Relaxed structures: P63/m Nb3Te4(10-10) on Fm-3m Ag(100)

3 cells of Nb3Te4(10-10) on 13 of Ag(100), with [0001] along [015]; the film is strained by −3.2% and −4.9% in the plane and +3.9% along its normal. The learned potential PET-MAD placed the film on the substrate, for up to three pairs of terminations. DFT then relaxed up to 6 Å on each side of the interface, with the rest of the substrate held and the rest of the film rigid, and the same atoms of each slab alone.

The interface (78 Ag, 36 Nb and 48 Te atoms), relaxed in r2SCAN+rVV10:
162
Lattice="-8.6606 -5.7737 0 5.7737 -8.6606 0 0 0 43.2" pbc="T T F"
Ag -1.446 -12.989 6.648
Ag -4.333 -10.102 6.648
Ag -1.446 -10.102 6.648
Ag 1.441 -10.102 6.648
Ag -7.22 -7.216 6.648
Ag -4.333 -7.216 6.648
Ag -1.446 -7.216 6.648
Ag 1.441 -7.216 6.648
Ag 4.328 -7.216 6.648
Ag -4.333 -4.329 6.648
Ag -1.446 -4.329 6.648
Ag 1.441 -4.329 6.648
Ag -1.446 -1.442 6.648
Ag -2.889 -11.548 8.656
Ag -0.002 -11.548 8.656
Ag -5.776 -8.661 8.656
Ag -2.889 -8.661 8.656
Ag -0.002 -8.661 8.656
Ag 2.885 -8.661 8.656
Ag -5.775 -5.774 8.656
Ag -2.889 -5.774 8.656
Ag -0.002 -5.774 8.656
Ag 2.885 -5.774 8.656
Ag -2.889 -2.887 8.656
Ag -0.002 -2.887 8.656
Ag -0.002 0 8.656
Ag -1.443 -12.989 10.701
Ag -4.33 -10.102 10.701
Ag -1.443 -10.102 10.701
Ag 1.444 -10.102 10.701
Ag -7.216 -7.215 10.701
Ag -4.33 -7.216 10.701
Ag -1.443 -7.215 10.701
Ag 1.444 -7.215 10.701
Ag 4.331 -7.215 10.701
Ag -4.33 -4.329 10.701
Ag -1.443 -4.329 10.701
Ag 1.444 -4.329 10.701
Ag -1.443 -1.442 10.701
Ag -2.906 -11.531 12.732
Ag -0.009 -11.541 12.723
Ag -5.755 -8.668 12.746
Ag -2.882 -8.651 12.729
Ag 2.873 -8.655 12.732
Ag -0.015 -8.641 12.734
Ag -5.762 -5.786 12.718
Ag -2.853 -5.782 12.746
Ag 0.019 -5.776 12.741
Ag 2.867 -5.758 12.734
Ag -2.872 -2.895 12.726
Ag 0.024 -2.891 12.739
Ag 0 0 12.733
Ag -1.449 -12.98 14.724
Ag 1.423 -10.108 14.721
Ag -7.179 -7.202 14.74
Ag 4.294 -7.205 14.725
Ag -4.323 -4.354 14.704
Ag -1.436 -1.462 14.735
Ag -4.334 -10.087 14.783
Ag -1.451 -10.086 14.763
Ag -4.297 -7.219 14.761
Ag -1.42 -7.209 14.802
Ag 1.434 -7.222 14.801
Ag -1.394 -4.329 14.759
Ag 1.46 -4.311 14.799
Ag 0.005 -11.587 16.698
Ag -2.932 -11.495 16.741
Ag 2.886 -8.744 16.718
Ag 5.746 -8.633 16.681
Ag -5.709 -5.786 16.745
Ag -2.904 -2.993 16.691
Ag -2.89 -8.629 16.799
Ag -0.033 -8.626 16.827
Ag -2.827 -5.796 16.833
Ag 2.863 -5.761 16.784
Ag 0.007 -5.707 16.824
Ag 0.118 -2.788 16.816
Ag -5.733 -8.639 16.855
Nb -7.276 -6.457 19.019
Nb -4.44 -4.407 18.973
Nb -1.553 -2.427 19.058
Te -3.011 -12.78 19.275
Te -0.194 -10.733 19.352
Te 2.679 -8.79 19.45
Te -2.106 -4.766 20.427
Te -4.968 -6.683 20.5
Te 0.782 -2.882 20.53
Nb -6.524 -4.365 20.837
Nb -3.662 -2.445 20.86
Nb -0.741 -0.52 20.879
Te -2.107 -11.023 22.582
Te 0.776 -9.094 22.591
Te 3.675 -7.163 22.588
Te -7.588 -5.889 23.085
Te -4.711 -3.967 23.08
Te -1.83 -2.044 23.085
Te -5.284 -9.368 23.191
Te -2.391 -7.446 23.19
Te 0.489 -5.522 23.194
Nb -4.973 -6.693 23.697
Nb -2.095 -4.771 23.701
Nb 0.788 -2.844 23.698
Nb -3.904 -11.453 24.653
Nb -1.017 -9.528 24.653
Nb 1.87 -7.604 24.653
Nb -1.181 -12.385 24.838
Nb 1.705 -10.46 24.838
Nb 4.592 -8.536 24.838
Nb -5.861 -8.493 25.797
Nb -2.974 -6.569 25.797
Nb -0.088 -4.644 25.797
Te -5.553 -5.813 26.295
Te -2.667 -3.889 26.295
Te 0.22 -1.964 26.295
Te -3.24 -9.307 26.424
Te -0.354 -7.383 26.424
Te 2.533 -5.458 26.424
Te -2.961 -12.826 26.918
Te -0.074 -10.902 26.918
Te 2.813 -8.977 26.918
Nb -4.338 -10.782 28.64
Nb -1.452 -8.858 28.64
Nb 1.435 -6.933 28.64
Te -5.889 -8.473 28.928
Te -3.002 -6.549 28.928
Te -0.115 -4.624 28.928
Te -2.086 -11.033 30.236
Te 0.8 -9.108 30.236
Te 3.687 -7.183 30.236
Nb -3.633 -8.722 30.521
Nb -0.746 -6.798 30.521
Nb 2.141 -4.873 30.521
Te -4.955 -6.742 32.362
Te -2.068 -4.817 32.362
Te 0.819 -2.893 32.362
Te -2.331 -13.798 32.658
Te 0.556 -11.874 32.658
Te -4.683 -10.27 32.719
Te 3.443 -9.949 32.658
Te -1.796 -8.345 32.719
Te 1.091 -6.421 32.719
Nb -2.045 -11.098 33.255
Nb 0.842 -9.173 33.255
Nb 3.729 -7.248 33.255
Nb -6.763 -7.159 34.429
Nb -3.876 -5.234 34.429
Nb -0.989 -3.309 34.429
Nb -3.979 -8.2 34.534
Nb -1.093 -6.275 34.534
Nb 1.794 -4.351 34.534
Nb -2.846 -13.026 35.228
Nb 0.041 -11.101 35.228
Nb 2.928 -9.176 35.228
Te -2.517 -10.395 35.979
Te 0.37 -8.47 35.979
Te 3.257 -6.546 35.979
Te -6.096 -5.027 36.288
Te -3.209 -3.102 36.288
Te -0.322 -1.178 36.288
Te -5.778 -8.63 36.567
Te -2.891 -6.705 36.567
Te -0.004 -4.78 36.567

The strained slab of P63/m Nb3Te4(10-10) alone (36 Nb and 48 Te atoms), relaxed in r2SCAN+rVV10:
84
Lattice="-8.6606 -5.7737 0 5.7737 -8.6606 0 0 0 30.72" pbc="T T F"
Nb -7.26 -6.378 6.642
Nb -4.373 -4.453 6.642
Nb -1.487 -2.529 6.642
Te -2.984 -12.792 6.657
Te -0.097 -10.867 6.657
Te 2.79 -8.943 6.657
Te -4.937 -6.734 8.055
Te -2.051 -4.81 8.055
Te 0.836 -2.885 8.055
Nb -6.507 -4.38 8.315
Nb -3.62 -2.455 8.315
Nb -0.733 -0.53 8.315
Te -2.084 -11.025 10.098
Te 0.803 -9.1 10.098
Te 3.69 -7.176 10.098
Te -7.58 -5.894 10.595
Te -4.693 -3.969 10.595
Te -1.806 -2.045 10.595
Te -5.258 -9.382 10.715
Te -2.371 -7.457 10.715
Te 0.516 -5.533 10.715
Nb -4.957 -6.703 11.216
Nb -2.07 -4.779 11.216
Nb 0.817 -2.854 11.216
Nb -3.882 -11.461 12.168
Nb -0.995 -9.536 12.168
Nb 1.892 -7.612 12.168
Nb -1.16 -12.393 12.353
Nb 1.727 -10.469 12.353
Nb 4.614 -8.544 12.353
Nb -5.84 -8.502 13.313
Nb -2.953 -6.577 13.313
Nb -0.066 -4.652 13.313
Te -5.532 -5.822 13.811
Te -2.645 -3.897 13.811
Te 0.242 -1.972 13.811
Te -3.219 -9.315 13.939
Te -0.332 -7.391 13.939
Te 2.555 -5.466 13.939
Te -2.939 -12.834 14.434
Te -0.052 -10.91 14.434
Te 2.835 -8.985 14.434
Nb -4.317 -10.791 16.156
Nb -1.43 -8.866 16.156
Nb 1.457 -6.941 16.156
Te -5.867 -8.482 16.443
Te -2.98 -6.557 16.443
Te -0.093 -4.632 16.443
Te -2.065 -11.041 17.752
Te 0.822 -9.116 17.752
Te 3.709 -7.191 17.752
Nb -3.611 -8.73 18.036
Nb -0.724 -6.806 18.036
Nb 2.163 -4.881 18.036
Te -4.933 -6.75 19.878
Te -2.046 -4.825 19.878
Te 0.841 -2.901 19.878
Te -2.309 -13.806 20.174
Te 0.578 -11.882 20.174
Te -4.661 -10.278 20.234
Te 3.465 -9.957 20.174
Te -1.774 -8.353 20.234
Te 1.112 -6.429 20.234
Nb -2.023 -11.106 20.771
Nb 0.864 -9.181 20.771
Nb 3.751 -7.257 20.771
Nb -6.741 -7.167 21.945
Nb -3.854 -5.242 21.945
Nb -0.967 -3.318 21.945
Nb -3.957 -8.208 22.049
Nb -1.071 -6.284 22.049
Nb 1.816 -4.359 22.049
Nb -2.824 -13.034 22.744
Nb 0.063 -11.109 22.744
Nb 2.95 -9.185 22.744
Te -2.495 -10.403 23.494
Te 0.392 -8.478 23.494
Te 3.279 -6.554 23.494
Te -6.074 -5.035 23.803
Te -3.187 -3.11 23.803
Te -0.3 -1.186 23.803
Te -5.756 -8.638 24.082
Te -2.869 -6.713 24.082
Te 0.017 -4.789 24.082

The interface (78 Ag, 36 Nb and 48 Te atoms), relaxed in r2SCAN+rVV10:
162
Lattice="-8.6606 -5.7737 0 5.7737 -8.6606 0 0 0 43.2" pbc="T T F"
Ag -1.446 -12.989 6.626
Ag -4.333 -10.102 6.626
Ag -1.446 -10.102 6.626
Ag 1.441 -10.102 6.626
Ag -7.22 -7.216 6.626
Ag -4.333 -7.216 6.626
Ag -1.446 -7.216 6.626
Ag 1.441 -7.216 6.626
Ag 4.328 -7.216 6.626
Ag -4.333 -4.329 6.626
Ag -1.446 -4.329 6.626
Ag 1.441 -4.329 6.626
Ag -1.446 -1.442 6.626
Ag -2.889 -11.548 8.633
Ag -0.002 -11.548 8.633
Ag -5.776 -8.661 8.633
Ag -2.889 -8.661 8.633
Ag -0.002 -8.661 8.633
Ag 2.885 -8.661 8.633
Ag -5.775 -5.774 8.633
Ag -2.889 -5.774 8.633
Ag -0.002 -5.774 8.633
Ag 2.885 -5.774 8.633
Ag -2.889 -2.887 8.633
Ag -0.002 -2.887 8.633
Ag -0.002 0 8.633
Ag -1.443 -12.989 10.679
Ag -4.33 -10.102 10.679
Ag -1.443 -10.102 10.679
Ag 1.444 -10.102 10.679
Ag -7.216 -7.215 10.679
Ag -4.33 -7.216 10.679
Ag -1.443 -7.215 10.679
Ag 1.444 -7.215 10.679
Ag 4.331 -7.215 10.679
Ag -4.33 -4.329 10.679
Ag -1.443 -4.329 10.679
Ag 1.444 -4.329 10.679
Ag -1.443 -1.442 10.679
Ag -2.871 -11.567 12.711
Ag 0.002 -11.54 12.721
Ag -5.773 -8.656 12.701
Ag -2.876 -8.674 12.703
Ag 0.025 -8.684 12.714
Ag 2.898 -8.662 12.717
Ag 5.755 -8.651 12.72
Ag -2.897 -5.757 12.7
Ag 0.004 -5.78 12.701
Ag 2.908 -5.796 12.71
Ag -5.795 -5.748 12.705
Ag -2.909 -2.868 12.714
Ag -0.025 -2.865 12.704
Ag -4.303 -10.143 14.704
Ag 1.486 -7.257 14.738
Ag -7.266 -7.186 14.725
Ag -4.341 -7.178 14.694
Ag -1.44 -7.236 14.68
Ag -1.489 -4.29 14.72
Ag 1.436 -4.323 14.672
Ag -1.456 -12.983 14.78
Ag -1.407 -10.144 14.764
Ag 1.466 -10.107 14.799
Ag 4.358 -7.245 14.806
Ag -4.36 -4.297 14.77
Ag -1.473 -1.417 14.798
Ag -2.866 -8.683 16.622
Ag -5.777 -8.641 16.591
Ag 0.005 -5.795 16.555
Ag -5.811 -5.766 16.733
Ag 2.907 -5.773 16.735
Ag -2.899 -5.738 16.724
Ag -0.012 -2.897 16.726
Ag -2.872 -11.565 16.82
Ag 0.02 -8.69 16.775
Ag -0.016 -11.567 16.908
Ag 2.889 -8.64 16.908
Ag 5.75 -8.649 16.926
Ag -2.925 -2.819 16.853
Te -6.03 -9.586 19.193
Te -3.146 -7.647 19.191
Te -0.277 -5.733 19.232
Te -3.457 -4.068 19.422
Te -0.563 -2.147 19.436
Te -6.346 -5.99 19.466
Te -2.795 -11.308 19.699
Te 0.088 -9.393 19.67
Te 2.982 -7.466 19.668
Nb -3.122 -13.952 20.373
Nb -0.231 -12.027 20.381
Nb 2.652 -10.112 20.366
Nb -4.235 -9.152 21.205
Nb -1.364 -7.242 21.215
Nb 1.538 -5.301 21.207
Nb -7.018 -8.131 21.311
Nb -4.13 -6.206 21.315
Nb -1.25 -4.268 21.318
Nb -2.281 -12.102 22.42
Nb 0.604 -10.173 22.406
Nb 3.489 -8.248 22.4
Te -4.909 -11.283 22.969
Te -2.024 -9.362 22.974
Te 0.863 -7.433 22.968
Te -8.353 -6.127 22.96
Te -5.459 -4.199 22.968
Te -2.578 -2.27 22.958
Te -5.196 -7.729 23.386
Te -2.308 -5.803 23.389
Te 0.58 -3.882 23.388
Nb -3.859 -9.731 25.179
Nb -0.972 -7.806 25.179
Nb 1.915 -5.882 25.179
Te -2.324 -12.05 25.466
Te 0.563 -10.126 25.466
Te 3.45 -8.201 25.466
Te -6.11 -9.48 26.775
Te -3.223 -7.556 26.775
Te -0.337 -5.631 26.775
Nb -4.572 -11.797 27.059
Nb -1.685 -9.872 27.059
Nb 1.201 -7.947 27.059
Te -3.222 -13.851 28.786
Te -0.335 -11.927 28.786
Te 2.552 -10.002 28.786
Te -3.472 -10.317 29.277
Te -0.585 -8.392 29.277
Te 2.302 -6.468 29.277
Te -5.807 -6.835 29.407
Te -2.92 -4.911 29.407
Te -0.033 -2.986 29.407
Nb -6.101 -9.508 29.905
Nb -3.214 -7.584 29.905
Nb -0.327 -5.659 29.905
Nb -1.423 -13.402 30.865
Nb 1.464 -11.477 30.865
Nb 4.35 -9.553 30.865
Nb -4.124 -12.455 31.05
Nb -1.237 -10.531 31.05
Nb 1.65 -8.606 31.05
Nb -5.236 -7.679 32.014
Nb -2.349 -5.755 32.014
Nb 0.538 -3.83 32.014
Te -5.538 -10.349 32.523
Te -2.652 -8.424 32.523
Te 0.235 -6.5 32.523
Te -7.858 -6.87 32.648
Te -4.972 -4.946 32.648
Te -2.085 -3.021 32.648
Te -2.354 -11.992 33.118
Te 0.533 -10.067 33.118
Te 3.42 -8.143 33.118
Nb -6.754 -5.4 34.908
Nb -3.867 -3.475 34.908
Nb -0.98 -1.55 34.908
Te -5.167 -7.781 35.196
Te -2.281 -5.856 35.196
Te 0.606 -3.932 35.196
Te -3.259 -13.775 36.577
Te -0.372 -11.85 36.577
Te 2.515 -9.926 36.577
Nb -7.53 -7.358 36.569
Nb -4.644 -5.434 36.569
Nb -1.757 -3.509 36.569

The strained slab of P63/m Nb3Te4(10-10) alone (36 Nb and 48 Te atoms), relaxed in r2SCAN+rVV10:
84
Lattice="-8.6606 -5.7737 0 5.7737 -8.6606 0 0 0 30.72" pbc="T T F"
Te -6.048 -9.586 6.603
Te -3.161 -7.661 6.603
Te -0.275 -5.737 6.603
Te -6.347 -6.012 6.922
Te -3.46 -4.087 6.922
Te -0.573 -2.163 6.922
Te -2.77 -11.376 7.27
Te 0.117 -9.452 7.27
Te 3.003 -7.527 7.27
Nb -3.094 -14.019 7.986
Nb -0.207 -12.094 7.985
Nb 2.68 -10.17 7.985
Nb -4.225 -9.193 8.647
Nb -1.338 -7.269 8.647
Nb 1.549 -5.344 8.647
Nb -7.006 -8.149 8.752
Nb -4.12 -6.225 8.752
Nb -1.233 -4.3 8.752
Nb -2.27 -12.128 9.974
Nb 0.617 -10.203 9.974
Nb 3.504 -8.278 9.974
Te -4.913 -11.29 10.462
Te -2.026 -9.365 10.462
Te 0.861 -7.441 10.462
Te -8.327 -6.17 10.56
Te -5.44 -4.245 10.56
Te -2.554 -2.32 10.56
Te -5.179 -7.762 10.826
Te -2.292 -5.838 10.826
Te 0.594 -3.913 10.826
Nb -3.875 -9.714 12.683
Nb -0.988 -7.789 12.683
Nb 1.899 -5.865 12.683
Te -2.34 -12.033 12.97
Te 0.547 -10.109 12.97
Te 3.434 -8.184 12.97
Te -6.127 -9.463 14.279
Te -3.24 -7.539 14.279
Te -0.353 -5.614 14.279
Nb -4.589 -11.78 14.564
Nb -1.702 -9.855 14.564
Nb 1.185 -7.931 14.564
Te -3.238 -13.834 16.29
Te -0.351 -11.91 16.29
Te 2.536 -9.985 16.29
Te -3.489 -10.3 16.781
Te -0.602 -8.375 16.781
Te 2.285 -6.451 16.781
Te -5.823 -6.818 16.911
Te -2.936 -4.894 16.911
Te -0.049 -2.969 16.911
Nb -6.118 -9.491 17.409
Nb -3.231 -7.567 17.409
Nb -0.344 -5.642 17.409
Nb -1.44 -13.385 18.37
Nb 1.447 -11.46 18.37
Nb 4.334 -9.536 18.37
Nb -4.14 -12.438 18.554
Nb -1.253 -10.514 18.554
Nb 1.633 -8.589 18.554
Nb -5.252 -7.662 19.518
Nb -2.366 -5.738 19.518
Nb 0.521 -3.813 19.518
Te -5.555 -10.332 20.027
Te -2.668 -8.407 20.027
Te 0.219 -6.482 20.027
Te -7.875 -6.853 20.152
Te -4.988 -4.929 20.152
Te -2.101 -3.004 20.152
Te -2.37 -11.975 20.622
Te 0.517 -10.05 20.622
Te 3.404 -8.126 20.622
Nb -6.77 -5.383 22.413
Nb -3.883 -3.458 22.413
Nb -0.997 -1.533 22.413
Te -5.184 -7.764 22.7
Te -2.297 -5.839 22.7
Te 0.59 -3.915 22.7
Te -3.275 -13.758 24.082
Te -0.388 -11.833 24.082
Te 2.499 -9.909 24.082
Nb -7.547 -7.341 24.073
Nb -4.66 -5.417 24.073
Nb -1.773 -3.492 24.073
